Relaxed structures from a DFT study of CHCNC adsorbed on Ru(10-15)

They can include metastable forms and reference structures, such as a clean host or a free molecule. Learned potentials proposed many of the starting structures, and made any amorphous part.

A slab (C3HNRu80), relaxed in rev-vdW-DF2 with the first 40 atoms held:
85
Lattice="12.5651 0 0 -1.1695 10.7792 0 0 0 22.5" pbc="T T F"
Ru 6.883 0.747 6
Ru 6.591 3.442 6
Ru 6.299 6.136 6
Ru 6.006 8.831 6
Ru 0.308 0.034 6.134
Ru 0.016 2.728 6.134
Ru -0.276 5.423 6.134
Ru -0.569 8.118 6.134
Ru 4.544 1.856 6.804
Ru 4.252 4.551 6.804
Ru 3.96 7.246 6.804
Ru 3.667 9.941 6.804
Ru 10.535 1.143 6.937
Ru 10.242 3.838 6.937
Ru 9.95 6.533 6.937
Ru 9.657 9.227 6.937
Ru 2.498 0.271 7.607
Ru 2.205 2.966 7.607
Ru 1.913 5.661 7.607
Ru 1.621 8.355 7.607
Ru 8.196 2.252 7.741
Ru 7.903 4.947 7.741
Ru 7.611 7.642 7.741
Ru 7.318 10.337 7.741
Ru 0.159 1.381 8.411
Ru -0.134 4.075 8.411
Ru -0.426 6.77 8.411
Ru -0.718 9.465 8.411
Ru 6.149 0.667 8.544
Ru 5.857 3.362 8.544
Ru 5.564 6.057 8.544
Ru 5.272 8.752 8.544
Ru 10.385 2.49 9.214
Ru 10.092 5.185 9.214
Ru 9.8 7.88 9.214
Ru 9.508 10.574 9.214
Ru 3.81 1.777 9.348
Ru 3.518 4.471 9.348
Ru 3.225 7.166 9.348
Ru 2.933 9.861 9.348
Ru 8.35 0.904 10.006
Ru 8.048 3.604 10.007
Ru 7.757 6.295 10.011
Ru 7.476 8.989 10.018
Ru 1.77 0.19 10.122
Ru 1.471 2.891 10.114
Ru 1.183 5.585 10.113
Ru 0.888 8.28 10.121
Ru 5.982 2.031 10.798
Ru 5.716 4.71 10.79
Ru 5.396 7.398 10.796
Ru 5.112 10.092 10.798
Ru 11.97 1.302 10.947
Ru 11.687 3.989 10.945
Ru 11.389 6.688 10.941
Ru 11.088 9.391 10.955
Ru 3.041 8.512 11.633
Ru 3.927 0.412 11.657
Ru 9.647 2.429 11.712
Ru 3.626 3.116 11.658
Ru 9.337 5.104 11.733
Ru 3.337 5.813 11.654
Ru 9.049 7.785 11.743
Ru 8.745 10.469 11.796
Ru 1.572 1.535 12.322
Ru 1.315 4.26 12.324
Ru 0.98 6.923 12.332
Ru 0.719 9.604 12.337
Ru 7.576 0.918 12.478
Ru 7.242 3.543 12.469
Ru 6.958 6.215 12.482
Ru 6.755 8.824 12.502
Ru 11.879 2.608 13.123
Ru 11.608 5.348 13.083
Ru 11.32 8.036 13.092
Ru 11.016 10.771 13.14
Ru 5.278 1.976 13.236
Ru 5.021 4.635 13.225
Ru 4.699 7.277 13.233
Ru 4.464 10.029 13.276
C 9.605 0.519 13.678
C 6.369 10.182 13.958
C 10.743 1.214 14.181
N 8.453 0.266 14.437
H 10.766 1.394 15.273

A slab (C3HNRu80), relaxed in rev-vdW-DF2 with the first 40 atoms held:
85
Lattice="12.5651 0 0 -1.1695 10.7792 0 0 0 22.5" pbc="T T F"
Ru 6.883 0.747 6
Ru 6.591 3.442 6
Ru 6.299 6.136 6
Ru 6.006 8.831 6
Ru 0.308 0.034 6.134
Ru 0.016 2.728 6.134
Ru -0.276 5.423 6.134
Ru -0.569 8.118 6.134
Ru 4.544 1.856 6.804
Ru 4.252 4.551 6.804
Ru 3.96 7.246 6.804
Ru 3.667 9.941 6.804
Ru 10.535 1.143 6.937
Ru 10.242 3.838 6.937
Ru 9.95 6.533 6.937
Ru 9.657 9.227 6.937
Ru 2.498 0.271 7.607
Ru 2.205 2.966 7.607
Ru 1.913 5.661 7.607
Ru 1.621 8.355 7.607
Ru 8.196 2.252 7.741
Ru 7.903 4.947 7.741
Ru 7.611 7.642 7.741
Ru 7.318 10.337 7.741
Ru 0.159 1.381 8.411
Ru -0.134 4.075 8.411
Ru -0.426 6.77 8.411
Ru -0.718 9.465 8.411
Ru 6.149 0.667 8.544
Ru 5.857 3.362 8.544
Ru 5.564 6.057 8.544
Ru 5.272 8.752 8.544
Ru 10.385 2.49 9.214
Ru 10.092 5.185 9.214
Ru 9.8 7.88 9.214
Ru 9.508 10.574 9.214
Ru 3.81 1.777 9.348
Ru 3.518 4.471 9.348
Ru 3.225 7.166 9.348
Ru 2.933 9.861 9.348
Ru 8.312 0.91 9.993
Ru 8.055 3.595 10.018
Ru 7.765 6.294 10.023
Ru 7.45 8.968 10.018
Ru 1.76 0.186 10.117
Ru 1.477 2.883 10.108
Ru 1.18 5.583 10.115
Ru 0.89 8.271 10.126
Ru 5.995 2.025 10.795
Ru 5.696 4.71 10.804
Ru 5.399 7.405 10.796
Ru 5.131 10.1 10.824
Ru 11.989 1.315 10.938
Ru 11.11 9.393 10.939
Ru 11.666 3.994 10.952
Ru 11.388 6.7 10.955
Ru 3.918 0.431 11.642
Ru 3.628 3.129 11.637
Ru 3.343 5.826 11.646
Ru 3.053 8.506 11.645
Ru 9.334 5.08 11.739
Ru 8.763 10.468 11.656
Ru 9.648 2.424 11.813
Ru 9.008 7.752 11.792
Ru 1.596 1.528 12.335
Ru 1.284 4.228 12.323
Ru 1.024 6.907 12.336
Ru 0.701 9.622 12.353
Ru 7.223 3.562 12.485
Ru 6.947 6.186 12.479
Ru 7.469 0.825 12.584
Ru 6.672 8.935 12.605
Ru 11.955 2.692 13.113
Ru 11.623 5.351 13.097
Ru 11.254 8.067 13.104
Ru 11.071 10.767 13.105
C 9.36 0.97 13.219
Ru 5.286 1.957 13.239
Ru 4.997 4.639 13.239
Ru 4.73 7.342 13.24
Ru 4.384 10.024 13.248
C 8.445 9.402 13.63
C 9.31 8.252 13.841
N 8.982 10.722 13.771
H 9.016 7.54 14.627

A slab (C3HNRu80), relaxed in rev-vdW-DF2 with the first 40 atoms held:
85
Lattice="12.5651 0 0 -1.1695 10.7792 0 0 0 22.5" pbc="T T F"
Ru 6.883 0.747 6
Ru 6.591 3.442 6
Ru 6.299 6.136 6
Ru 6.006 8.831 6
Ru 0.308 0.034 6.134
Ru 0.016 2.728 6.134
Ru -0.276 5.423 6.134
Ru -0.569 8.118 6.134
Ru 4.544 1.856 6.804
Ru 4.252 4.551 6.804
Ru 3.96 7.246 6.804
Ru 3.667 9.941 6.804
Ru 10.535 1.143 6.937
Ru 10.242 3.838 6.937
Ru 9.95 6.533 6.937
Ru 9.657 9.227 6.937
Ru 2.498 0.271 7.607
Ru 2.205 2.966 7.607
Ru 1.913 5.661 7.607
Ru 1.621 8.355 7.607
Ru 8.196 2.252 7.741
Ru 7.903 4.947 7.741
Ru 7.611 7.642 7.741
Ru 7.318 10.337 7.741
Ru 0.159 1.381 8.411
Ru -0.134 4.075 8.411
Ru -0.426 6.77 8.411
Ru -0.718 9.465 8.411
Ru 6.149 0.667 8.544
Ru 5.857 3.362 8.544
Ru 5.564 6.057 8.544
Ru 5.272 8.752 8.544
Ru 10.385 2.49 9.214
Ru 10.092 5.185 9.214
Ru 9.8 7.88 9.214
Ru 9.508 10.574 9.214
Ru 3.81 1.777 9.348
Ru 3.518 4.471 9.348
Ru 3.225 7.166 9.348
Ru 2.933 9.861 9.348
Ru 8.336 0.896 10.012
Ru 8.049 3.615 10.004
Ru 7.761 6.292 10.009
Ru 7.469 8.992 10.01
Ru 1.763 0.189 10.112
Ru 1.478 2.889 10.128
Ru 1.184 5.581 10.111
Ru 0.896 8.278 10.113
Ru 5.997 2.014 10.797
Ru 5.708 4.72 10.788
Ru 5.424 7.405 10.799
Ru 5.104 10.094 10.782
Ru 11.684 3.986 10.943
Ru 11.386 6.695 10.934
Ru 11.092 9.377 10.935
Ru 11.973 1.309 10.951
Ru 3.913 0.405 11.617
Ru 9.641 2.409 11.678
Ru 3.633 3.11 11.655
Ru 9.345 5.117 11.729
Ru 3.347 5.823 11.658
Ru 9.042 7.796 11.743
Ru 3.059 8.51 11.663
Ru 8.763 10.481 11.723
Ru 1.606 1.51 12.329
Ru 1.301 4.252 12.336
Ru 0.998 6.912 12.322
Ru 0.688 9.626 12.328
Ru 7.601 0.843 12.514
Ru 7.267 3.522 12.531
Ru 6.978 6.22 12.47
Ru 6.674 8.929 12.467
Ru 11.603 5.362 13.088
Ru 11.299 8.04 13.086
Ru 11.022 10.726 13.094
Ru 11.916 2.647 13.152
Ru 4.993 4.673 13.223
Ru 4.75 7.346 13.232
Ru 4.441 10.011 13.233
Ru 5.306 1.961 13.257
C 7.977 2.117 14.125
C 10.319 2.373 14.14
C 6.764 2.687 14.532
N 9.233 2.249 14.709
H 6.649 3.245 15.472

A slab (C3HNRu80), relaxed in rev-vdW-DF2 with the first 40 atoms held:
85
Lattice="12.5651 0 0 -1.1695 10.7792 0 0 0 22.5" pbc="T T F"
Ru 6.883 0.747 6
Ru 6.591 3.442 6
Ru 6.299 6.136 6
Ru 6.006 8.831 6
Ru 0.308 0.034 6.134
Ru 0.016 2.728 6.134
Ru -0.276 5.423 6.134
Ru -0.569 8.118 6.134
Ru 4.544 1.856 6.804
Ru 4.252 4.551 6.804
Ru 3.96 7.246 6.804
Ru 3.667 9.941 6.804
Ru 10.535 1.143 6.937
Ru 10.242 3.838 6.937
Ru 9.95 6.533 6.937
Ru 9.657 9.227 6.937
Ru 2.498 0.271 7.607
Ru 2.205 2.966 7.607
Ru 1.913 5.661 7.607
Ru 1.621 8.355 7.607
Ru 8.196 2.252 7.741
Ru 7.903 4.947 7.741
Ru 7.611 7.642 7.741
Ru 7.318 10.337 7.741
Ru 0.159 1.381 8.411
Ru -0.134 4.075 8.411
Ru -0.426 6.77 8.411
Ru -0.718 9.465 8.411
Ru 6.149 0.667 8.544
Ru 5.857 3.362 8.544
Ru 5.564 6.057 8.544
Ru 5.272 8.752 8.544
Ru 10.385 2.49 9.214
Ru 10.092 5.185 9.214
Ru 9.8 7.88 9.214
Ru 9.508 10.574 9.214
Ru 3.81 1.777 9.348
Ru 3.518 4.471 9.348
Ru 3.225 7.166 9.348
Ru 2.933 9.861 9.348
Ru 8.35 0.903 9.992
Ru 8.052 3.604 10.008
Ru 7.76 6.295 9.989
Ru 7.461 8.992 10.016
Ru 1.764 0.191 10.105
Ru 1.475 2.882 10.122
Ru 1.186 5.568 10.109
Ru 0.889 8.281 10.118
Ru 6.006 2.009 10.793
Ru 5.711 4.716 10.796
Ru 5.409 7.395 10.81
Ru 5.115 10.108 10.806
Ru 11.971 1.3 10.927
Ru 11.68 3.992 10.926
Ru 11.364 6.687 10.916
Ru 11.092 9.398 10.912
Ru 3.916 0.421 11.645
Ru 3.057 8.514 11.645
Ru 9.621 2.406 11.745
Ru 3.634 3.123 11.651
Ru 3.329 5.818 11.65
Ru 8.997 7.801 11.746
Ru 8.738 10.492 11.743
Ru 9.328 5.104 11.751
Ru 1.565 1.512 12.327
Ru 1.287 4.201 12.327
Ru 0.929 6.897 12.369
Ru 0.662 9.576 12.405
Ru 7.619 0.863 12.456
Ru 7.252 3.515 12.473
Ru 7.033 6.184 12.464
Ru 6.682 8.907 12.48
Ru 11.879 2.65 13.069
Ru 11.564 5.297 13.084
Ru 11.182 8.029 13.093
Ru 10.961 10.752 13.073
Ru 5.327 1.927 13.221
Ru 5.031 4.666 13.224
Ru 4.737 7.262 13.28
Ru 4.438 10.123 13.277
C 3.363 8.583 13.923
C 1.125 8.242 14.062
C 0.056 7.401 14.399
N 2.317 8.46 14.677
H 0.058 6.781 15.308
